Relaxed structures from a DFT study of interstitial H in amorphous Ga-Zn oxide (Ga:Zn = 2:1)

They can include metastable forms and reference structures, such as a clean host or a free molecule. Learned potentials proposed many of the starting structures, and made any amorphous part.

A periodic cell (Ga48HO96Zn24, charge +1), relaxed in HSE06:
169
Lattice="12.9038 0 0 0 12.9038 0 0 0 12.9038" pbc="T T T"
O 6.667 6.277 0.023
Zn 2.602 11.942 0.023
O 10.944 2.705 0.122
O 9.053 0.227 0.215
Ga 5.614 2.671 0.17
Zn 2.564 4.708 0.199
O 9.385 5.082 0.243
Ga 9.138 3.252 0.274
Ga 12.209 10.842 0.287
O 5.836 0.708 0.417
O 0.9 3.568 0.52
Ga 4.781 9.305 0.537
O 4.309 11.054 0.628
O 3.779 3.085 0.755
O 1.882 0.65 1.135
O 9.135 10.37 1.117
O 11.568 12.47 1.091
O 11.953 6.059 1.228
O 6.437 8.93 1.29
O 11.702 9.38 1.281
Ga 9.75 12.028 1.52
O 8.838 7.266 1.647
Ga 1.902 7.699 1.553
Ga 5.266 12.264 1.618
O 2.039 5.89 1.668
Ga 7.014 7.143 1.657
O 3.659 8.362 1.679
Ga 10.169 6.022 1.775
O 8.95 2.605 2.019
O 5.972 3.161 1.969
Zn 0.426 4.82 2.025
Zn 12.882 0.675 2.076
Ga 7.684 10.008 2.074
O 6.853 11.684 2.369
Ga 4.191 3.386 2.53
Zn 10.658 3.013 2.659
Ga 2.595 0.584 2.859
O 12.313 2.307 2.992
Ga 7.47 2.957 3.026
O 0.997 8.492 2.964
Ga 12.14 9.081 2.993
O 5.955 6.91 3.102
O 4.113 12.48 3.055
O 10.317 4.87 3.191
Ga 4.537 8.04 3.32
O 9.42 12.295 3.296
O 3.162 2.215 3.537
O 1.033 12.811 3.508
O 4.125 4.75 3.658
O 11.004 7.781 3.7
O 8.077 9.371 3.782
Ga 7.688 12.614 3.804
O 7.602 4.52 3.926
O 7.112 1.419 4.008
O 0.62 4.744 3.971
O 5.064 9.687 4.009
O 11.957 10.613 4.047
Zn 5.844 5.315 4.348
Zn 2.457 5.523 4.353
O 3.195 7.409 4.378
Ga 0.113 3.06 4.52
Zn 3.791 11.135 4.541
Ga 9.456 8.28 4.588
Zn 12.187 6.376 4.699
Ga 9.256 5.116 4.76
Ga 1.783 8.636 4.843
O 1.907 10.523 4.754
Zn 10.27 11.207 4.781
Ga 0.429 11.64 4.777
Ga 6.653 9.884 4.914
O 8.516 6.806 5.031
O 7.109 11.63 5.262
O 1.269 1.927 5.419
Ga 2.993 2.476 5.427
O 0.773 7.222 5.454
Zn 6.107 1.777 5.611
O 10.886 5.556 5.781
O 9.849 9.494 5.936
O 11.969 2.867 6.029
O 4.23 1.368 6.09
O 9.167 3.718 6.129
O 2.919 4.199 6.11
O 5.26 6.209 6.114
O 9.52 12.367 6.105
O 6.19 3.596 6.164
O 12.487 12.559 6.173
Zn 7.074 6.926 6.292
O 6.609 8.814 6.384
Zn 3.727 7.255 6.535
O 4.301 11.426 6.464
O 2.701 8.867 6.585
Ga 0.06 1.373 6.795
Ga 10.87 4.081 6.853
Ga 7.863 12.286 6.998
Zn 4.823 4.541 7.071
O 6.565 0.676 7.164
Ga 7.671 3.884 7.159
Ga 4.792 0.096 7.33
O 12.589 9.08 7.318
Zn 0.767 7.455 7.43
Ga 10.824 9.424 7.473
Ga 3.269 10.298 7.492
Ga 10.687 12.648 7.475
O 7.59 5.672 7.689
Ga 2.323 4.74 7.843
O 2.442 6.51 7.782
O 1.397 1.22 8.144
O 11.502 1.278 8.062
Ga 6.341 9.39 8.07
H 1.694 0.293 8.174
O 7.028 11.072 8.206
O 11.191 11.102 8.371
O 2.002 11.326 8.368
O 8.982 0.083 8.48
O 0.825 4.03 8.535
Zn 0.312 10.469 8.495
O 3.864 4.08 8.697
O 10.908 4.26 8.69
O 4.58 9.413 8.653
O 7.796 3.086 8.778
O 12.57 6.714 8.968
O 4.329 0.038 9.072
O 10.247 8.557 9.056
O 7.286 8.203 9.173
Ga 7.173 6.296 9.327
Ga 8.273 1.459 9.424
Ga 12.458 4.978 9.478
Zn 1.435 2.464 9.636
Ga 11.296 1.645 9.835
Zn 9.263 4.085 9.752
Ga 11.819 8.053 9.958
Ga 7.181 11.523 10.031
Zn 2.825 11.988 9.993
O 5.606 5.922 10.095
O 0.269 9.305 10.127
Ga 8.751 8.856 10.151
Zn 10.558 11.377 10.296
O 9.643 2.259 10.448
O 8.739 10.658 10.364
Ga 4.073 4.085 10.534
O 8.504 5.683 10.454
Ga 4.57 9.616 10.509
O 7.216 0.415 10.612
Zn 4.59 1.109 10.602
O 12.607 2.639 10.612
O 11.42 0.114 10.801
O 2.894 10.183 10.944
O 2.533 3.096 11.022
O 5.858 10.763 10.959
O 5.24 2.777 11.24
O 12.542 5.18 11.379
O 2.99 0.299 11.492
O 11.264 7.63 11.648
Ga 1.346 9.396 11.582
Ga 5.216 6.537 11.75
O 8.65 8.132 11.822
O 3.808 5.393 11.852
O 4.734 8.323 11.862
O 11.085 10.448 11.858
Ga 12.446 3.519 12.216
Ga 8.436 6.348 12.165
Ga 7.49 0.775 12.426
Zn 10.822 0.795 12.441
O 7.551 2.638 12.517
Ga 12.53 6.712 12.506
Zn 2.39 1.954 12.622
O 1.173 7.841 12.685
Zn 10.119 9.043 12.834
O 1.075 10.759 12.819

A periodic cell (Ga48HO96Zn24, charge +1), relaxed in r2SCAN:
169
Lattice="12.9038 0 0 0 12.9038 0 0 0 12.9038" pbc="T T T"
O 6.657 6.246 0.034
Ga 5.59 2.679 0.2
O 10.917 2.703 0.214
Zn 2.478 4.651 0.217
O 9.043 0.225 0.277
Ga 9.125 3.294 0.332
O 9.396 5.123 0.306
Ga 12.185 10.85 0.276
O 5.821 0.725 0.492
Ga 4.757 9.312 0.45
O 4.393 11.085 0.535
O 0.796 3.68 0.631
O 3.743 3.079 0.768
O 1.838 0.659 1.019
O 9.104 10.354 1.12
O 11.548 12.469 1.098
O 11.923 6.13 1.313
O 6.379 8.926 1.331
O 11.658 9.4 1.309
Ga 6.982 7.145 1.646
Ga 1.871 7.707 1.585
O 3.639 8.368 1.602
Ga 9.756 11.994 1.552
Ga 5.259 12.243 1.642
O 8.799 7.316 1.742
O 2.039 5.891 1.854
Ga 10.146 6.093 1.875
Zn 12.889 0.715 2.004
O 5.943 3.181 2.007
O 8.953 2.615 2.061
Zn 0.311 4.837 2.109
Ga 7.667 9.971 2.095
O 6.854 11.66 2.381
Ga 4.144 3.341 2.544
Ga 2.553 0.516 2.723
Zn 10.681 3.013 2.666
Ga 7.458 2.957 3.036
O 0.986 8.54 2.986
Ga 12.112 9.088 3.017
O 4.078 12.45 3.046
O 12.301 2.266 3.068
O 5.89 6.904 3.073
O 10.316 4.866 3.233
Ga 4.533 8.123 3.264
O 9.445 12.246 3.342
O 0.997 12.763 3.434
O 3.03 2.175 3.452
O 10.984 7.747 3.698
O 4.094 4.655 3.751
O 8.064 9.348 3.812
Ga 7.698 12.574 3.796
Zn 2.423 5.641 3.907
O 7.147 1.384 3.964
O 7.583 4.504 3.971
O 0.6 4.721 4.035
O 5.053 9.736 4.008
O 11.944 10.589 4.136
Zn 5.836 5.33 4.266
O 3.184 7.458 4.32
Ga 0.142 2.999 4.59
Ga 9.439 8.25 4.599
Zn 3.792 11.194 4.592
Ga 9.254 5.083 4.802
Zn 12.188 6.343 4.752
O 1.922 10.557 4.83
Zn 10.209 11.141 4.819
Ga 0.432 11.662 4.775
Ga 1.759 8.672 4.859
Ga 6.637 9.866 4.948
O 8.503 6.773 5.046
Ga 3.001 2.309 5.341
O 7.17 11.595 5.275
O 1.271 1.802 5.473
O 0.741 7.266 5.468
Zn 6.168 1.709 5.554
O 4.294 1.161 5.801
O 10.871 5.553 5.834
O 5.238 6.164 6.042
O 9.835 9.455 5.972
O 12.087 2.906 6.175
O 6.197 3.478 6.211
O 9.178 3.674 6.166
O 2.966 3.926 6.234
O 9.584 12.341 6.222
Zn 7.049 6.865 6.279
O 12.572 12.575 6.254
Zn 3.694 7.195 6.426
O 6.514 8.723 6.362
O 4.342 11.357 6.527
O 2.669 8.798 6.626
Zn 4.751 4.478 6.829
Ga 10.879 4.069 6.904
Ga 0.186 1.422 7.01
Ga 7.905 12.223 7.031
O 6.616 0.629 7.123
Ga 4.826 0.101 7.247
Ga 7.666 3.832 7.187
Zn 0.816 7.441 7.449
O 12.607 9.067 7.376
Ga 10.987 12.528 7.354
Ga 10.831 9.382 7.51
Ga 3.291 10.218 7.543
O 7.53 5.626 7.691
O 2.493 6.375 7.731
Ga 2.248 4.622 7.786
O 11.414 1.243 8.089
Ga 6.309 9.277 8.072
O 7.095 10.903 8.119
O 1.34 1.266 8.428
O 11.203 11.056 8.436
O 2.106 11.162 8.548
O 0.776 4.068 8.614
Zn 0.376 10.416 8.581
H 3.947 2.866 8.657
O 10.879 4.276 8.741
O 4.567 9.325 8.697
O 4.248 0.731 8.829
O 7.774 3.1 8.838
O 3.893 3.845 8.769
O 8.682 12.801 8.771
O 12.575 6.753 8.989
O 10.208 8.546 9.097
O 7.226 8.098 9.215
Ga 7.095 6.187 9.348
Zn 2.491 12.882 9.336
Ga 8.199 1.483 9.52
Ga 12.403 5.034 9.523
Zn 1.372 2.567 9.804
Zn 9.267 4.06 9.816
Ga 11.273 1.58 9.874
Ga 7.302 11.657 9.859
Ga 11.793 8.07 10.004
O 5.534 5.736 10.151
Ga 8.684 8.802 10.181
O 0.289 9.258 10.193
Zn 10.452 11.356 10.32
O 9.625 2.235 10.501
O 8.459 5.646 10.476
Ga 4.55 9.833 10.489
O 8.626 10.592 10.503
O 5.598 11.317 10.557
O 7.084 0.52 10.735
Zn 4.929 0.612 10.666
O 12.536 2.601 10.714
Ga 4.133 4.076 10.725
O 11.361 0.059 10.854
O 2.444 3.298 11.181
O 3.027 0.303 11.284
O 5.163 2.651 11.303
O 2.975 10.015 11.341
O 12.46 5.176 11.416
O 11.203 7.614 11.678
O 5.076 8.445 11.735
Ga 1.325 9.33 11.673
Ga 5.218 6.592 11.751
O 8.607 8.11 11.87
O 11.059 10.408 11.851
O 3.806 5.463 11.993
Ga 8.427 6.323 12.182
Ga 12.401 3.522 12.285
Ga 7.484 0.809 12.532
Zn 10.797 0.811 12.478
Zn 2.545 1.833 12.512
Zn 2.684 11.764 12.516
O 7.54 2.683 12.573
Ga 12.46 6.693 12.552
O 1.129 7.757 12.746
Zn 10.087 9.032 12.854
O 1.05 10.735 12.87

A periodic cell (Ga48HO96Zn24, charge +1), relaxed in HSE06:
169
Lattice="12.9038 0 0 0 12.9038 0 0 0 12.9038" pbc="T T T"
O 6.654 6.259 0.015
Ga 5.587 2.663 0.214
O 10.902 2.707 0.203
Zn 2.474 4.64 0.216
O 9.035 0.224 0.289
Ga 9.114 3.282 0.338
O 9.372 5.11 0.292
Ga 12.193 10.86 0.28
Ga 4.762 9.308 0.448
O 5.823 0.715 0.504
O 4.402 11.077 0.528
O 0.772 3.699 0.627
O 3.745 3.077 0.78
O 1.821 0.677 1.046
O 9.098 10.36 1.125
O 11.547 12.474 1.101
O 11.899 6.129 1.298
O 6.387 8.937 1.32
O 11.658 9.433 1.326
Ga 6.983 7.159 1.619
Ga 1.869 7.721 1.583
O 3.634 8.384 1.601
Ga 9.759 11.992 1.553
Ga 5.255 12.232 1.644
O 8.796 7.299 1.732
O 2.032 5.906 1.842
Ga 10.124 6.063 1.844
Zn 12.883 0.72 2.03
O 5.938 3.164 2.018
O 8.941 2.619 2.067
Zn 0.303 4.857 2.103
Ga 7.666 9.978 2.1
O 6.846 11.657 2.392
Ga 4.144 3.326 2.553
Ga 2.551 0.512 2.731
Zn 10.658 3.007 2.698
Ga 7.451 2.951 3.046
O 5.876 6.911 3.029
O 0.983 8.544 2.985
Ga 12.116 9.106 3.026
O 4.066 12.434 3.034
O 12.279 2.264 3.097
O 10.294 4.868 3.222
Ga 4.529 8.129 3.256
O 9.437 12.241 3.337
O 3.051 2.158 3.469
O 1.001 12.773 3.455
O 4.089 4.649 3.745
O 10.996 7.778 3.721
O 8.065 9.342 3.81
Ga 7.697 12.571 3.798
Zn 2.423 5.647 3.877
O 7.152 1.379 3.972
O 7.575 4.496 3.98
O 0.6 4.721 4.026
O 5.062 9.726 4.014
O 11.948 10.604 4.144
Zn 5.834 5.353 4.219
O 3.182 7.464 4.307
Ga 0.135 3.011 4.598
Ga 9.443 8.255 4.605
Zn 3.791 11.18 4.591
Ga 9.249 5.091 4.796
Zn 12.184 6.371 4.756
O 1.917 10.553 4.827
Zn 10.209 11.152 4.823
Ga 0.436 11.665 4.784
Ga 1.763 8.673 4.859
Ga 6.645 9.862 4.95
O 8.507 6.779 5.043
O 7.19 11.584 5.275
Ga 2.999 2.296 5.354
O 1.266 1.823 5.482
O 0.746 7.276 5.471
Zn 6.167 1.695 5.563
O 4.292 1.153 5.809
O 10.871 5.55 5.816
O 5.25 6.175 6.004
O 9.842 9.457 5.975
O 12.092 2.917 6.187
O 6.204 3.454 6.232
O 9.179 3.692 6.166
O 9.59 12.345 6.236
O 2.977 3.902 6.263
Zn 7.058 6.87 6.284
O 12.582 12.582 6.261
Zn 3.697 7.195 6.415
O 6.525 8.729 6.368
O 4.34 11.353 6.528
O 2.686 8.804 6.616
Zn 4.758 4.486 6.76
Ga 10.878 4.08 6.897
Ga 0.187 1.428 7.016
Ga 7.912 12.217 7.038
O 6.612 0.605 7.117
Ga 4.827 0.091 7.245
Ga 7.669 3.835 7.189
Zn 0.826 7.44 7.449
O 12.606 9.065 7.384
Ga 11 12.532 7.353
Ga 10.836 9.388 7.51
Ga 3.3 10.214 7.545
O 7.517 5.623 7.691
O 2.509 6.372 7.721
Ga 2.278 4.624 7.812
O 11.419 1.24 8.095
Ga 6.32 9.28 8.075
O 7.109 10.898 8.123
O 1.333 1.275 8.437
O 11.207 11.06 8.429
O 2.113 11.156 8.541
O 0.799 4.091 8.637
Zn 0.383 10.41 8.583
H 3.949 2.878 8.667
O 10.887 4.298 8.728
O 4.58 9.328 8.696
O 4.251 0.709 8.826
O 7.789 3.089 8.827
O 3.882 3.846 8.801
O 8.665 12.803 8.778
O 12.582 6.757 8.989
O 10.217 8.552 9.093
O 7.242 8.101 9.207
Ga 7.099 6.194 9.345
Zn 2.488 12.882 9.322
Ga 8.196 1.481 9.531
Ga 12.407 5.043 9.52
Zn 1.349 2.579 9.814
Zn 9.274 4.059 9.796
Ga 11.267 1.578 9.876
Ga 7.311 11.652 9.862
Ga 11.8 8.073 9.995
O 5.541 5.757 10.14
Ga 8.694 8.801 10.176
O 0.291 9.257 10.193
Zn 10.463 11.352 10.32
O 9.623 2.237 10.493
O 8.459 5.641 10.466
Ga 4.557 9.822 10.489
O 8.634 10.587 10.497
O 5.614 11.296 10.557
O 7.087 0.513 10.744
Zn 4.924 0.609 10.661
O 12.517 2.605 10.718
Ga 4.112 4.049 10.743
O 11.35 0.066 10.857
O 2.434 3.277 11.204
O 3.026 0.293 11.286
O 5.158 2.643 11.321
O 2.977 9.995 11.328
O 12.449 5.181 11.411
Ga 5.212 6.586 11.735
O 11.221 7.628 11.669
O 5.064 8.437 11.739
Ga 1.324 9.324 11.668
O 8.627 8.098 11.857
O 11.068 10.419 11.859
O 3.807 5.451 11.98
Ga 8.418 6.318 12.165
Ga 12.383 3.531 12.283
Ga 7.478 0.8 12.538
Zn 10.786 0.808 12.484
Zn 2.542 1.812 12.525
Ga 12.456 6.694 12.547
Zn 2.699 11.735 12.488
O 7.532 2.669 12.588
O 1.122 7.761 12.748
Zn 10.091 9.047 12.851
O 1.05 10.734 12.853

A periodic cell (Ga48HO96Zn24, charge +1), relaxed in r2SCAN:
169
Lattice="12.9038 0 0 0 12.9038 0 0 0 12.9038" pbc="T T T"
Zn 2.485 4.685 0.106
O 6.697 6.253 0.051
O 9.012 0.235 0.23
Ga 5.575 2.747 0.174
O 10.906 2.707 0.18
Ga 9.111 3.292 0.294
O 9.414 5.114 0.271
Ga 12.204 10.875 0.274
O 5.784 0.775 0.448
Ga 4.781 9.31 0.496
O 4.412 11.089 0.472
O 0.829 3.556 0.59
O 3.743 3.119 0.741
O 1.862 0.662 1.047
O 9.123 10.376 1.107
O 11.541 12.489 1.082
O 11.965 6.076 1.305
O 6.415 8.909 1.322
O 11.691 9.421 1.302
Ga 9.74 12.033 1.528
Ga 1.901 7.654 1.574
O 3.663 8.354 1.624
Ga 5.24 12.278 1.593
O 2.048 5.846 1.663
Ga 7.022 7.125 1.69
O 8.846 7.295 1.705
Ga 10.183 6.051 1.837
Zn 0.002 0.706 2.001
O 8.93 2.622 2.028
O 5.937 3.27 1.963
Zn 0.437 4.792 2.082
Ga 7.674 9.998 2.068
O 6.843 11.69 2.33
Ga 4.126 3.444 2.515
Zn 10.666 3.002 2.642
Ga 2.579 0.575 2.762
Ga 7.438 3 3.001
O 0.994 8.48 2.978
Ga 12.141 9.092 3.008
O 4.086 12.456 3.022
O 12.272 2.232 3.061
O 5.948 6.879 3.127
O 10.32 4.853 3.22
Ga 4.549 8.049 3.288
O 9.413 12.3 3.312
O 3.117 2.213 3.485
O 1.023 12.807 3.459
O 11.02 7.763 3.713
O 4.08 4.721 3.75
O 8.091 9.373 3.779
Ga 7.658 12.632 3.75
O 7.072 1.433 3.941
O 7.588 4.525 3.963
O 0.603 4.676 4.017
O 5.076 9.709 3.963
O 11.938 10.617 4.097
O 3.209 7.412 4.341
Zn 5.812 5.291 4.386
Zn 2.407 5.54 4.451
Zn 3.771 11.125 4.497
Ga 0.111 2.97 4.578
Ga 9.458 8.265 4.582
Zn 12.198 6.315 4.701
O 1.906 10.512 4.741
Ga 9.262 5.091 4.785
Ga 1.79 8.611 4.832
Zn 10.195 11.17 4.77
Ga 0.448 11.654 4.751
Ga 6.654 9.89 4.904
O 8.523 6.79 5.031
O 7.181 11.628 5.231
Ga 3.014 2.492 5.373
O 0.833 7.122 5.438
O 1.316 1.864 5.481
Zn 6.137 1.835 5.556
O 10.889 5.542 5.813
O 4.272 1.382 6.018
O 9.818 9.486 5.95
O 9.179 3.675 6.147
O 2.898 4.193 6.138
O 12.058 2.852 6.155
O 6.184 3.624 6.185
O 5.236 6.185 6.164
O 9.62 12.374 6.194
O 12.628 12.576 6.239
Zn 7.054 6.895 6.251
O 6.562 8.771 6.336
O 4.325 11.399 6.422
Zn 3.726 7.245 6.563
O 2.697 8.842 6.554
Ga 10.891 4.055 6.882
Ga 0.253 1.423 7.009
Ga 7.926 12.291 6.96
O 6.622 0.687 7.066
Zn 4.796 4.513 7.117
Ga 4.856 0.092 7.212
Ga 7.681 3.902 7.168
O 12.576 9.031 7.274
Ga 11.041 12.53 7.315
Zn 0.729 7.4 7.431
Ga 10.81 9.377 7.486
Ga 3.289 10.267 7.462
O 7.637 5.698 7.677
O 2.422 6.518 7.816
Ga 2.288 4.739 7.86
Ga 6.342 9.34 8.035
O 11.499 1.212 8.094
O 7.096 10.988 8.071
O 1.458 1.265 8.401
O 11.216 11.047 8.398
O 0.766 4.082 8.548
Zn 0.372 10.336 8.513
O 2.06 11.144 8.465
O 4.57 9.315 8.607
O 3.824 4.072 8.731
O 10.873 4.232 8.722
O 8.694 12.878 8.715
O 7.738 3.153 8.821
O 4.442 0.055 8.987
O 12.484 6.717 8.97
O 10.21 8.569 9.097
O 7.255 8.195 9.202
Ga 7.178 6.28 9.322
Zn 2.452 12.802 9.354
Ga 8.176 1.538 9.499
Ga 12.399 4.988 9.519
Zn 1.415 2.604 9.744
Zn 9.258 4.101 9.798
Ga 7.43 11.731 9.778
Ga 11.269 1.616 9.852
H 5.122 11.746 9.88
Ga 11.766 8.031 10.02
O 5.619 5.864 10.108
Ga 8.708 8.86 10.191
O 0.268 9.226 10.152
Zn 10.553 11.355 10.3
Ga 4.484 9.61 10.433
O 5.657 11.099 10.433
O 9.611 2.261 10.474
O 8.526 5.717 10.465
O 8.682 10.655 10.49
Zn 4.719 1.123 10.567
O 12.538 2.665 10.648
Ga 4.07 4.195 10.563
O 7.044 0.515 10.677
O 11.376 0.096 10.841
O 5.193 2.839 11.24
O 2.445 3.337 11.156
O 2.94 10.067 11.209
O 2.964 0.416 11.26
O 12.506 5.187 11.419
Ga 1.305 9.363 11.635
O 11.195 7.594 11.707
Ga 5.283 6.575 11.755
O 5.048 8.43 11.767
O 11.099 10.402 11.838
O 3.816 5.518 11.894
O 8.608 8.162 11.871
Ga 8.466 6.367 12.188
Ga 12.403 3.523 12.265
Ga 7.445 0.818 12.481
Zn 10.781 0.823 12.46
O 7.521 2.69 12.525
Zn 2.708 11.822 12.468
Zn 2.402 1.937 12.575
Ga 12.497 6.7 12.563
O 1.128 7.817 12.732
O 1.063 10.8 12.8
Zn 10.118 9.041 12.866

A periodic cell (Ga48HO96Zn24, charge +1), relaxed in HSE06:
169
Lattice="12.9038 0 0 0 12.9038 0 0 0 12.9038" pbc="T T T"
O 6.692 6.266 0.041
Zn 2.496 4.682 0.117
O 9.008 0.235 0.245
Ga 5.577 2.731 0.175
O 10.898 2.712 0.165
Ga 9.107 3.283 0.302
O 9.394 5.105 0.266
Ga 12.209 10.884 0.277
O 5.787 0.762 0.446
Ga 4.785 9.305 0.495
O 4.422 11.081 0.464
O 0.816 3.582 0.58
O 3.75 3.111 0.746
O 1.838 0.69 1.072
O 9.114 10.381 1.113
O 11.538 12.491 1.086
O 11.944 6.074 1.291
O 6.418 8.916 1.319
O 11.688 9.449 1.316
Ga 9.742 12.029 1.529
Ga 1.899 7.665 1.574
O 3.659 8.365 1.623
Ga 5.237 12.269 1.59
O 2.046 5.861 1.664
Ga 7.018 7.134 1.675
O 8.838 7.28 1.697
Ga 10.164 6.033 1.817
Zn 12.899 0.713 2.024
O 8.925 2.626 2.034
O 5.939 3.239 1.967
Zn 0.432 4.811 2.074
Ga 7.67 10.003 2.075
O 6.832 11.686 2.34
Ga 4.136 3.412 2.519
Zn 10.649 3.002 2.675
Ga 2.573 0.57 2.766
Ga 7.436 2.99 3.01
O 0.991 8.488 2.972
Ga 12.143 9.107 3.014
O 4.072 12.441 3.004
O 12.257 2.24 3.084
O 5.936 6.883 3.1
O 10.3 4.858 3.213
Ga 4.542 8.048 3.284
O 9.403 12.293 3.309
O 3.138 2.191 3.5
O 1.023 12.814 3.477
O 4.084 4.705 3.729
O 11.021 7.788 3.724
O 8.087 9.366 3.779
Ga 7.655 12.625 3.755
O 7.08 1.426 3.95
O 7.58 4.513 3.972
O 0.607 4.679 4.011
O 5.077 9.694 3.975
O 11.94 10.626 4.103
O 3.199 7.405 4.326
Zn 5.807 5.304 4.362
Zn 2.418 5.527 4.407
Zn 3.769 11.116 4.498
Ga 0.11 2.983 4.587
Ga 9.458 8.267 4.589
Zn 12.191 6.342 4.704
O 1.9 10.51 4.739
Ga 9.255 5.097 4.782
Ga 1.792 8.613 4.83
Zn 10.195 11.176 4.773
Ga 0.449 11.655 4.757
Ga 6.656 9.881 4.907
O 8.524 6.793 5.033
O 7.194 11.613 5.231
Ga 3.015 2.484 5.384
O 0.815 7.156 5.441
O 1.314 1.883 5.487
Zn 6.14 1.825 5.568
O 10.889 5.537 5.797
O 4.271 1.382 6.031
O 9.826 9.484 5.953
O 9.181 3.689 6.148
O 2.909 4.186 6.142
O 5.245 6.181 6.142
O 12.065 2.862 6.164
O 6.194 3.605 6.208
O 9.623 12.374 6.203
O 12.631 12.581 6.243
Zn 7.06 6.897 6.265
O 6.57 8.773 6.345
O 4.32 11.404 6.425
Zn 3.728 7.237 6.548
O 2.731 8.851 6.53
Ga 10.89 4.063 6.876
Ga 0.252 1.424 7.008
Ga 7.929 12.281 6.964
O 6.62 0.663 7.061
Zn 4.798 4.51 7.103
Ga 4.856 0.089 7.215
Ga 7.687 3.902 7.172
O 12.574 9.041 7.29
Ga 11.045 12.536 7.316
Zn 0.725 7.405 7.428
Ga 10.813 9.388 7.489
Ga 3.299 10.263 7.463
O 7.629 5.693 7.686
O 2.422 6.521 7.797
Ga 2.299 4.748 7.859
Ga 6.35 9.341 8.041
O 11.503 1.212 8.098
O 7.108 10.981 8.077
O 1.45 1.272 8.402
O 11.216 11.057 8.395
Zn 0.375 10.34 8.525
O 2.071 11.134 8.465
O 0.781 4.107 8.562
O 4.581 9.32 8.611
O 3.828 4.094 8.738
O 10.88 4.256 8.71
O 8.687 12.876 8.716
O 7.757 3.14 8.813
O 4.443 0.056 8.985
O 12.484 6.729 8.97
O 10.214 8.581 9.097
O 7.269 8.196 9.198
Ga 7.186 6.284 9.326
Zn 2.454 12.807 9.333
Ga 8.186 1.534 9.506
Ga 12.401 5.005 9.512
Zn 1.399 2.618 9.743
Zn 9.266 4.099 9.782
Ga 7.437 11.731 9.779
Ga 11.274 1.611 9.855
H 5.124 11.745 9.871
Ga 11.767 8.04 10.015
O 5.627 5.883 10.104
Ga 8.713 8.86 10.19
O 0.267 9.228 10.159
Zn 10.554 11.354 10.303
Ga 4.488 9.609 10.434
O 5.655 11.101 10.422
O 9.619 2.262 10.463
O 8.523 5.709 10.466
O 8.681 10.651 10.49
Zn 4.706 1.115 10.575
Ga 4.061 4.18 10.569
O 7.063 0.507 10.683
O 12.534 2.658 10.654
O 11.367 0.1 10.845
O 5.192 2.832 11.246
O 2.453 3.317 11.157
O 2.94 10.043 11.208
O 2.958 0.403 11.261
O 12.492 5.19 11.409
Ga 1.301 9.353 11.637
Ga 5.277 6.574 11.745
O 11.21 7.607 11.701
O 5.042 8.428 11.768
O 11.103 10.412 11.846
O 3.821 5.509 11.886
O 8.623 8.152 11.862
Ga 8.456 6.363 12.181
Ga 12.394 3.531 12.258
Zn 2.721 11.786 12.434
Ga 7.447 0.811 12.484
Zn 10.775 0.821 12.466
O 7.521 2.678 12.537
Zn 2.402 1.924 12.579
Ga 12.492 6.698 12.556
O 1.121 7.814 12.735
O 1.061 10.796 12.789
Zn 10.12 9.054 12.865
